Relaxed structures: Y5N

Films of Y5N with (11-20) faces were cut to different thicknesses. Each has the bulk's composition, and bare surfaces. The in-plane lattice was held at the bulk's, and all atoms relaxed.

Y5N (R-3m), relaxed in WC (SIESTA):
{"group": "R-3m", "cell": {"a": 3.476, "c": 43.968}, "sites": [["N", "3b", 0, 0, 0.5], ["Y", "3a", 0, 0, 0], ["Y", "6c", 0, 0, 0.197], ["Y", "6c", 0, 0, 0.3986]]}

The (11-20) surface of Y5N (R-3m), 3.5 Å film, relaxed in r2SCAN (our DFT code):
12
Lattice="15.0583 -0.0038 0 -0.8295 6.0707 0 0 0 14.7371" pbc="T T F"
Y -0.415 3.035 6.346
Y 5.986 1.426 6.46
Y 8.243 4.641 6.46
Y 12.203 0.461 6.652
Y 2.026 5.606 6.652
N 7.529 -0.002 7.287
N 7.114 3.033 7.45
Y 2.44 2.571 8.085
Y 11.788 3.496 8.085
Y 8.657 1.606 8.277
Y 5.571 4.461 8.277
Y 0 0 8.391

The (11-20) surface of Y5N (R-3m), 3.5 Å film, relaxed in PBEsol (our DFT code):
12
Lattice="14.8157 0 0 -0.8146 5.962 0 0 0 14.7371" pbc="T T F"
Y 5.883 1.417 6.442
Y 8.118 4.545 6.442
Y -0.407 2.981 6.513
Y 11.846 0.746 6.663
Y 2.155 5.216 6.663
N 7.408 0 7.257
N 7.001 2.981 7.48
Y 2.562 2.235 8.074
Y 11.439 3.727 8.074
Y 0 0 8.224
Y 8.526 1.564 8.295
Y 5.476 4.398 8.295

The (11-20) surface of Y5N (R-3m), 3.5 Å film, relaxed in WC (SIESTA):
12
Lattice="14.7922 -0.0043 0 -0.8151 5.9652 0 0 0 14.7371" pbc="T T F"
Y 5.837 1.444 6.474
Y -0.408 2.983 6.515
Y 8.14 4.517 6.474
Y 11.85 0.718 6.644
Y 2.127 5.243 6.644
N 7.396 -0.002 7.201
N 6.989 2.98 7.536
Y 2.534 2.26 8.093
Y 11.443 3.701 8.093
Y 0 0 8.222
Y 8.548 1.535 8.263
Y 5.429 4.426 8.263

The (11-20) surface of Y5N (R-3m), 5.2 Å film, relaxed in r2SCAN (our DFT code):
18
Lattice="15.0583 -0.0038 0 -0.8295 6.0707 0 0 0 16.4741" pbc="T T F"
Y 6.097 1.65 6.433
Y 8.132 4.417 6.433
Y 11.987 0.651 6.586
Y -0.415 3.035 6.559
Y 2.242 5.416 6.586
N 7.529 -0.002 6.729
Y 0 0 8.237
Y 8.786 1.234 8.237
Y 2.69 2.348 8.237
N 7.114 3.033 8.237
Y 11.539 3.719 8.237
Y 5.443 4.832 8.237
N 7.529 -0.002 9.746
Y 11.987 0.651 9.888
Y -0.415 3.035 9.915
Y 2.242 5.416 9.888
Y 6.097 1.65 10.041
Y 8.132 4.417 10.041

The (11-20) surface of Y5N (R-3m), 5.2 Å film, relaxed in PBEsol (our DFT code):
18
Lattice="14.8157 0 0 -0.8146 5.962 0 0 0 16.4741" pbc="T T F"
Y 5.977 1.646 6.496
Y 8.024 4.316 6.496
Y 11.825 0.644 6.604
Y -0.407 2.981 6.583
Y 2.176 5.318 6.604
N 7.408 0 6.712
Y 0 0 8.237
Y 8.664 1.185 8.237
Y 2.609 2.313 8.237
N 7.001 2.981 8.237
Y 11.392 3.649 8.237
Y 5.337 4.777 8.237
N 7.408 0 9.762
Y 11.825 0.644 9.87
Y -0.407 2.981 9.891
Y 2.176 5.318 9.87
Y 5.977 1.646 9.978
Y 8.024 4.316 9.978

The (11-20) surface of Y5N (R-3m), 5.2 Å film, relaxed in WC (SIESTA):
18
Lattice="14.7922 -0.0043 0 -0.8151 5.9652 0 0 0 16.4741" pbc="T T F"
Y 5.955 1.656 6.497
Y 8.022 4.305 6.497
Y 11.804 0.635 6.611
Y -0.408 2.983 6.592
Y 2.174 5.326 6.611
N 7.396 -0.002 6.698
Y 0 0 8.237
Y 8.657 1.18 8.237
Y 2.606 2.316 8.237
N 6.989 2.98 8.237
Y 11.371 3.644 8.237
Y 5.32 4.781 8.237
N 7.396 -0.002 9.777
Y 11.804 0.635 9.863
Y -0.408 2.983 9.882
Y 2.174 5.326 9.863
Y 5.955 1.656 9.977
Y 8.022 4.305 9.977

The (11-20) surface of Y5N (R-3m), 6.9 Å film, relaxed in r2SCAN (our DFT code):
24
Lattice="15.0583 -0.0038 0 -0.8295 6.0707 0 0 0 18.2112" pbc="T T F"
Y 6.12 1.647 6.444
Y -0.415 3.035 6.377
Y 8.109 4.42 6.444
Y 12.085 0.55 6.571
Y 2.143 5.517 6.571
N 7.529 -0.002 6.82
N 7.114 3.033 8.056
Y 2.617 2.438 8.193
Y 11.612 3.629 8.193
Y 0 0 8.337
Y 8.788 1.198 8.317
Y 5.441 4.869 8.317
Y 5.856 1.834 9.894
Y -0.415 3.035 9.874
Y 8.373 4.233 9.894
Y 12.026 0.593 10.018
Y 2.202 5.474 10.018
N 7.529 -0.002 10.155
N 7.114 3.033 11.391
Y 2.558 2.482 11.641
Y 11.671 3.585 11.641
Y 0 0 11.835
Y 8.524 1.385 11.767
Y 5.705 4.682 11.767

The (11-20) surface of Y5N (R-3m), 6.9 Å film, relaxed in PBEsol (our DFT code):
24
Lattice="14.8157 0 0 -0.8146 5.962 0 0 0 18.2112" pbc="T T F"
Y 5.996 1.628 6.484
Y -0.407 2.981 6.479
Y 8.005 4.334 6.484
Y 11.882 0.57 6.613
Y 2.119 5.392 6.613
N 7.408 0 6.789
N 7.001 2.981 8.091
Y 2.558 2.37 8.232
Y 11.444 3.592 8.232
Y 0 0 8.333
Y 8.646 1.167 8.329
Y 5.355 4.794 8.329
Y 5.763 1.814 9.882
Y -0.407 2.981 9.878
Y 8.238 4.148 9.882
Y 11.851 0.611 9.98
Y 2.15 5.351 9.98
N 7.408 0 10.12
N 7.001 2.981 11.422
Y 2.527 2.411 11.598
Y 11.474 3.551 11.598
Y 0 0 11.732
Y 8.412 1.353 11.727
Y 5.589 4.609 11.727

The (11-20) surface of Y5N (R-3m), 6.9 Å film, relaxed in WC (SIESTA):
24
Lattice="14.7922 -0.0043 0 -0.8151 5.9652 0 0 0 18.2112" pbc="T T F"
Y 5.971 1.638 6.488
Y -0.408 2.983 6.497
Y 8.006 4.323 6.488
Y 11.855 0.572 6.618
Y 2.122 5.389 6.618
N 7.396 -0.002 6.762
N 6.989 2.98 8.107
Y 2.559 2.369 8.236
Y 11.418 3.592 8.236
Y 0 0 8.325
Y 8.639 1.162 8.321
Y 5.338 4.799 8.321
Y 5.745 1.817 9.89
Y -0.408 2.983 9.886
Y 8.232 4.144 9.89
Y 11.825 0.61 9.975
Y 2.152 5.351 9.975
N 7.396 -0.002 10.105
N 6.989 2.98 11.449
Y 2.53 2.406 11.593
Y 11.447 3.555 11.593
Y 0 0 11.714
Y 8.413 1.34 11.723
Y 5.564 4.62 11.723
